Relaxed structures: Pnma Ca2SiO4(010) on Pnnm CaCl2(110)

2 cells of Ca2SiO4(010) on 3 of CaCl2(110), with [001] along [1-11]; the film is strained by +1.4% and −3.0% in the plane and +0.9% along its normal. The learned potential PET-MAD placed the film on the substrate, for up to three pairs of terminations. DFT then relaxed up to 6 Å on each side of the interface, with the rest of the substrate held and the rest of the film rigid, and the same atoms of each slab alone.

The interface (78 Ca, 60 Cl, 96 O and 24 Si atoms), relaxed in r2SCAN+rVV10:
258
Lattice="4.1424 8.9644 0 -8.2848 8.9644 0 0 0 56" pbc="T T F"
Cl -0.002 4.214 6.819
Cl -4.144 13.178 6.819
Cl -0.002 13.178 6.819
Cl -6.215 9.954 7.957
Cl -2.072 9.954 7.957
Cl 2.07 9.955 7.957
Ca -2.073 3.805 8.435
Ca -6.216 12.769 8.435
Ca -2.073 12.769 8.435
Ca -4.144 8.3 8.617
Ca -0.002 8.3 8.617
Ca -4.144 17.264 8.617
Cl -2.071 6.577 8.91
Cl 2.072 6.577 8.91
Cl -2.071 15.541 8.91
Cl -0.001 3.454 10.288
Cl -4.144 12.418 10.288
Cl -0.001 12.419 10.288
Cl -4.143 8.745 11.24
Cl 0 8.745 11.24
Cl -4.143 17.71 11.24
Cl -2.071 5.679 12.711
Cl 2.071 5.679 12.711
Cl -2.071 14.643 12.711
Ca 0 3.914 12.991
Ca -6.214 8.396 12.991
Ca -2.071 8.396 12.991
Ca 2.071 8.396 12.991
Ca -4.142 12.879 12.991
Ca 0 12.879 12.991
Cl -6.214 11.114 13.27
Cl -2.071 11.114 13.27
Cl 2.071 11.114 13.27
Cl -4.142 8.192 14.766
Cl 0 8.192 14.766
Cl -4.142 17.156 14.766
Cl 0 4.308 15.694
Cl -4.142 13.273 15.694
Cl 0 13.273 15.694
Cl -6.214 10.351 17.189
Cl -2.071 10.351 17.189
Cl 2.071 10.351 17.189
Ca -2.071 4.104 17.469
Ca -4.142 8.586 17.469
Ca 0 8.586 17.469
Ca -6.214 13.068 17.469
Ca -2.071 13.068 17.469
Ca -4.142 17.55 17.469
Cl -6.214 6.821 17.749
Cl -2.071 6.821 17.749
Cl 2.071 6.821 17.749
Cl 0 3.899 19.244
Cl -4.142 12.863 19.244
Cl 0 12.863 19.244
Cl 0 0.015 20.172
Cl -4.142 8.98 20.172
Cl 0 8.98 20.172
Cl -2.071 6.058 21.668
Cl 2.071 6.058 21.668
Cl -2.071 15.022 21.668
Ca 0 4.293 21.947
Ca -6.214 8.775 21.947
Ca -2.071 8.775 21.947
Ca 2.071 8.775 21.947
Ca -4.142 13.257 21.947
Ca 0 13.257 21.947
Cl -2.071 2.528 22.227
Cl -6.214 11.492 22.227
Cl -2.071 11.493 22.227
Cl 0.121 8.171 23.694
Cl -4.152 8.603 23.682
Cl -4.172 17.799 23.698
Cl -4.211 14.262 24.352
Cl -0.141 4.462 24.683
Ca 1.816 6.455 25.357
Ca 0.127 1.78 25.661
Cl -5.796 11.926 26.298
Cl 2.045 9.091 26.41
Cl -3.861 4.488 26.627
Cl -6.652 8.662 26.73
Cl -1.762 8.99 26.826
Cl -4.705 15.04 27.382
Ca -4.239 10.098 27.58
Ca -2.036 14.828 27.709
Ca -2.076 6.174 27.922
Cl 0.556 6.158 27.933
Ca 0.146 10.666 27.92
Cl -0.645 2.334 28.182
Cl -2.458 12.183 28.247
Cl -4.245 7.622 28.602
Ca -6.107 13.026 28.848
Ca -4.287 17.491 28.852
O -5.212 10.94 29.442
O -1.94 4.882 29.622
O 0.449 9.357 29.608
O -2.976 15.526 29.601
O 1.03 3.123 30.638
O 3.019 7.436 30.579
O -7.08 9.375 30.649
Si -6.259 10.775 30.712
O -4.779 13.76 30.668
O -1.807 10.306 30.831
Si -4.105 15.235 30.761
Ca -1.359 3.034 30.892
Si -2.392 5.726 30.946
O -1.598 7.128 30.896
Ca 0.648 7.4 30.852
Si -0.181 10.171 30.897
O 0.529 11.615 30.882
O -4.008 5.888 31.025
Ca -3.402 11.813 30.959
Ca -5.531 7.46 31.08
O -5.339 11.006 32.054
O -1.986 4.774 32.237
O 0.13 9.217 32.208
O -3.324 15.583 32.16
Ca -2.218 8.688 32.386
Ca 3.891 8.699 32.408
Ca -0.174 13.134 32.404
Ca -6.306 13.162 32.439
O -1.175 1.807 32.867
O 0.937 6.248 32.854
O -4.506 8.15 32.926
O -2.474 12.586 32.891
O -7.408 9.793 34.142
Si -0.223 2.065 34.178
O 0.523 3.503 34.161
Ca -0.97 5.423 34.196
O -4.751 5.733 34.178
Si 1.85 6.547 34.185
Si -4.073 7.203 34.196
O -2.426 7.171 34.177
O 2.553 8.004 34.177
Ca 1.091 9.913 34.207
Ca -5.103 9.996 34.214
O -2.692 10.208 34.171
O -0.38 11.64 34.178
Si -2.027 11.681 34.192
O -5.308 14.3 34.186
Ca -3.012 14.491 34.225
O -1.175 1.794 35.498
O 0.897 6.276 35.498
O -4.489 8.092 35.506
O -2.418 12.574 35.506
Ca -2.187 8.695 35.882
Ca -6.327 13.174 35.881
Ca -0.116 13.177 35.882
Ca -4.256 17.656 35.881
O -1.952 4.811 36.257
O 0.119 9.293 36.257
O -5.264 11.105 36.267
O -3.193 15.587 36.267
Ca -1.36 2.894 37.582
O 0.936 3.036 37.582
O -4.013 5.728 37.582
Si -2.362 5.687 37.583
O -1.727 7.175 37.581
Ca 0.711 7.376 37.582
Ca -5.473 7.475 37.584
O 3.007 7.518 37.582
O -6.905 9.357 37.583
O -1.942 10.21 37.582
Si -0.291 10.17 37.583
Si -6.2 10.811 37.584
O 0.344 11.657 37.581
Ca -3.401 11.957 37.584
O -4.834 13.839 37.583
Si -4.129 15.294 37.584
O -1.953 4.812 38.909
O 0.118 9.295 38.909
O -5.269 11.108 38.904
O -3.198 15.59 38.904
Ca -2.185 8.694 39.284
Ca -6.331 13.175 39.284
Ca -0.114 13.177 39.284
Ca -4.26 17.657 39.284
O -1.178 1.798 39.667
O 0.893 6.28 39.667
O -4.487 8.093 39.66
O -2.415 12.575 39.66
Si -0.242 2.088 40.985
O 0.464 3.542 40.987
Ca -0.968 5.426 40.987
O -4.715 5.731 40.986
Si 1.83 6.571 40.985
Si -4.076 7.217 40.986
O -2.426 7.176 40.986
O 2.535 8.025 40.987
O -7.378 9.862 40.984
Ca 1.103 9.908 40.987
Ca -5.083 10.01 40.987
O -2.644 10.213 40.986
Si -2.005 11.699 40.986
O -0.355 11.659 40.986
O -5.307 14.344 40.984
Ca -3.011 14.492 40.987
O -1.175 1.794 42.304
O 0.897 6.276 42.304
O -4.489 8.092 42.311
O -2.418 12.574 42.311
Ca -2.187 8.695 42.688
Ca -6.327 13.174 42.687
Ca -0.116 13.177 42.688
Ca -4.256 17.656 42.687
O -1.952 4.811 43.063
O 0.119 9.293 43.063
O -5.264 11.105 43.073
O -3.193 15.587 43.073
O -4.053 5.761 44.347
O -1.982 10.243 44.347
Ca -1.287 2.9 44.373
O 1.014 3.099 44.442
Si -2.4 5.69 44.359
O -1.747 7.168 44.402
Ca 0.784 7.382 44.373
Ca -5.511 7.493 44.35
O 3.085 7.581 44.442
O -6.897 9.374 44.397
Si -0.328 10.172 44.359
Si -6.19 10.83 44.416
O 0.324 11.65 44.402
Ca -3.44 11.975 44.35
O -4.826 13.857 44.397
Si -4.119 15.312 44.416
O -2.07 4.754 45.655
O 0.001 9.236 45.655
O -5.205 11.019 45.728
O -3.134 15.501 45.728
Ca -2.297 8.719 46.01
Ca -0.226 13.201 46.01
O -1.05 1.779 46.332
O 1.021 6.261 46.332
Ca -6.163 13.207 46.276
Ca -4.092 17.689 46.276
O -4.609 8.011 46.557
O -2.538 12.494 46.557
Ca -0.799 5.468 47.373
Ca 1.272 9.951 47.373
O 0.449 3.701 47.586
O -2.422 7.007 47.613
O 2.52 8.183 47.586
O -0.351 11.49 47.613
Si -0.34 2.318 47.76
Si 1.732 6.8 47.76
Si -4.058 7.125 47.831
Ca -5.207 9.885 47.809
Si -1.986 11.607 47.831
Ca -3.136 14.367 47.809
O -4.665 5.613 47.913
O -2.594 10.095 47.913
O -7.485 10.116 48.041
O -5.413 14.598 48.041
O -1.716 2.644 48.678
O 0.355 7.126 48.678
O -4.178 8.034 49.164
Ca -1.784 8.327 49.188
O -2.107 12.516 49.164
Ca 0.287 12.809 49.188

The strained slab of Pnma Ca2SiO4(010) alone (48 Ca, 96 O and 24 Si atoms), relaxed in r2SCAN+rVV10:
168
Lattice="4.1424 8.9644 0 -8.2848 8.9644 0 0 0 33.6" pbc="T T F"
Ca 1.393 4.235 6.88
Ca 3.464 8.717 6.88
O -5.585 11.267 6.9
O -3.514 15.749 6.9
O -0.992 4.968 7.391
O 1.079 9.45 7.39
O -3.751 5.88 8.066
O -1.679 10.363 8.066
O -7.061 9.308 8.183
O -4.99 13.791 8.183
Si -2.12 5.784 8.339
Ca -5.507 7.326 8.312
Si -0.048 10.266 8.339
Si -6.309 10.757 8.256
Ca -3.436 11.808 8.312
Si -4.238 15.239 8.256
O 0.813 2.943 8.499
O -1.556 7.271 8.52
O 2.884 7.425 8.499
O 0.515 11.753 8.52
Ca -1.462 3.032 8.661
Ca 0.609 7.515 8.661
O -5.248 10.943 9.504
O -3.177 15.425 9.504
O -2.062 4.886 9.763
Ca -2.268 8.849 9.825
O 0.01 9.368 9.763
Ca -0.197 13.332 9.825
Ca -6.259 13.103 10.075
Ca -4.188 17.585 10.075
O -1.145 1.698 10.436
O 0.926 6.18 10.436
O -4.597 8.082 10.357
O -2.525 12.564 10.357
Si -0.212 2.062 11.727
O 0.497 3.515 11.699
Ca -1.006 5.475 11.709
O -4.757 5.753 11.697
Si 1.859 6.545 11.727
Si -4.091 7.23 11.68
O -2.449 7.245 11.652
O 2.568 7.997 11.699
O -7.348 9.832 11.734
Ca -5.061 9.994 11.738
Ca 1.065 9.958 11.709
O -2.686 10.235 11.697
Si -2.02 11.712 11.68
O -0.378 11.728 11.652
O -5.277 14.314 11.734
Ca -2.989 14.476 11.738
O -1.182 1.803 13.017
O 0.89 6.285 13.017
O -4.496 8.101 13.024
O -2.424 12.583 13.024
Ca -2.194 8.703 13.401
Ca -6.334 13.183 13.4
Ca -0.123 13.185 13.401
Ca -4.263 17.665 13.4
O -1.959 4.819 13.776
O 0.112 9.302 13.776
O -5.271 11.114 13.786
O -3.2 15.596 13.786
Ca -1.367 2.903 15.101
O 0.929 3.045 15.101
O -4.02 5.736 15.101
Si -2.369 5.696 15.101
O -1.734 7.183 15.1
Ca 0.704 7.385 15.101
Ca -5.48 7.484 15.103
O 3 7.527 15.101
O -6.912 9.365 15.102
O -1.949 10.219 15.101
Si -0.298 10.178 15.101
Si -6.207 10.82 15.103
O 0.337 11.666 15.1
Ca -3.408 11.966 15.103
O -4.841 13.848 15.102
Si -4.136 15.302 15.103
O -1.96 4.821 16.428
O 0.111 9.303 16.428
O -5.276 11.117 16.423
O -3.205 15.599 16.423
Ca 1.947 4.219 16.803
Ca -2.192 8.703 16.803
Ca 4.018 8.702 16.803
Ca -0.121 13.185 16.803
O -1.185 1.806 17.186
O 0.886 6.289 17.186
O -4.494 8.102 17.178
O -2.422 12.584 17.178
Si -0.249 2.097 18.504
O 0.457 3.551 18.506
Ca -0.975 5.434 18.506
O -4.722 5.739 18.505
Si 1.823 6.579 18.504
Si -4.083 7.225 18.505
O -2.433 7.185 18.505
O 2.528 8.033 18.506
O -7.385 9.871 18.502
Ca 1.096 9.917 18.506
Ca -5.09 10.019 18.506
O -2.651 10.222 18.505
Si -2.012 11.708 18.505
O -0.362 11.667 18.505
O -5.314 14.353 18.502
Ca -3.018 14.501 18.506
O -1.182 1.803 19.823
O 0.89 6.285 19.823
O -4.496 8.101 19.83
O -2.424 12.583 19.83
Ca -2.194 8.703 20.207
Ca -6.334 13.183 20.206
Ca -0.123 13.185 20.207
Ca -4.263 17.665 20.206
O -1.959 4.819 20.582
O 0.112 9.302 20.582
O -5.271 11.114 20.592
O -3.2 15.596 20.592
Ca -1.294 2.908 21.892
Si -2.407 5.699 21.878
O -4.06 5.77 21.866
O -1.754 7.176 21.921
Ca 0.777 7.39 21.892
Ca -5.518 7.502 21.869
O -6.904 9.383 21.916
Si -0.335 10.181 21.878
O -1.988 10.252 21.866
Si -6.197 10.838 21.934
O 0.317 11.659 21.921
Ca -3.447 11.984 21.869
O -4.833 13.865 21.916
Si -4.125 15.321 21.934
O 1.007 3.107 21.961
O 3.078 7.59 21.961
O -2.077 4.763 23.174
O -0.006 9.245 23.174
O -5.212 11.027 23.247
O -3.141 15.509 23.247
Ca -2.304 8.728 23.529
Ca -0.233 13.21 23.529
Ca -6.17 13.215 23.795
Ca -4.099 17.698 23.795
O -1.057 1.788 23.851
O 1.014 6.27 23.851
O -4.617 8.02 24.076
O -2.545 12.502 24.076
Ca -0.806 5.477 24.892
Ca 1.265 9.959 24.892
O 0.442 3.71 25.105
O -2.429 7.016 25.131
O 2.513 8.192 25.105
O -0.358 11.498 25.131
Si -0.346 2.326 25.279
Si 1.725 6.809 25.279
Si -4.064 7.133 25.349
Ca -5.214 9.893 25.328
Si -1.993 11.615 25.349
Ca -3.143 14.376 25.328
O -4.672 5.622 25.432
O -2.601 10.104 25.432
O -7.492 10.125 25.56
O -5.42 14.607 25.56
O -1.723 2.652 26.197
O 0.348 7.134 26.197
O -4.185 8.042 26.683
Ca -1.791 8.335 26.707
O -2.114 12.525 26.683
Ca 0.28 12.818 26.707
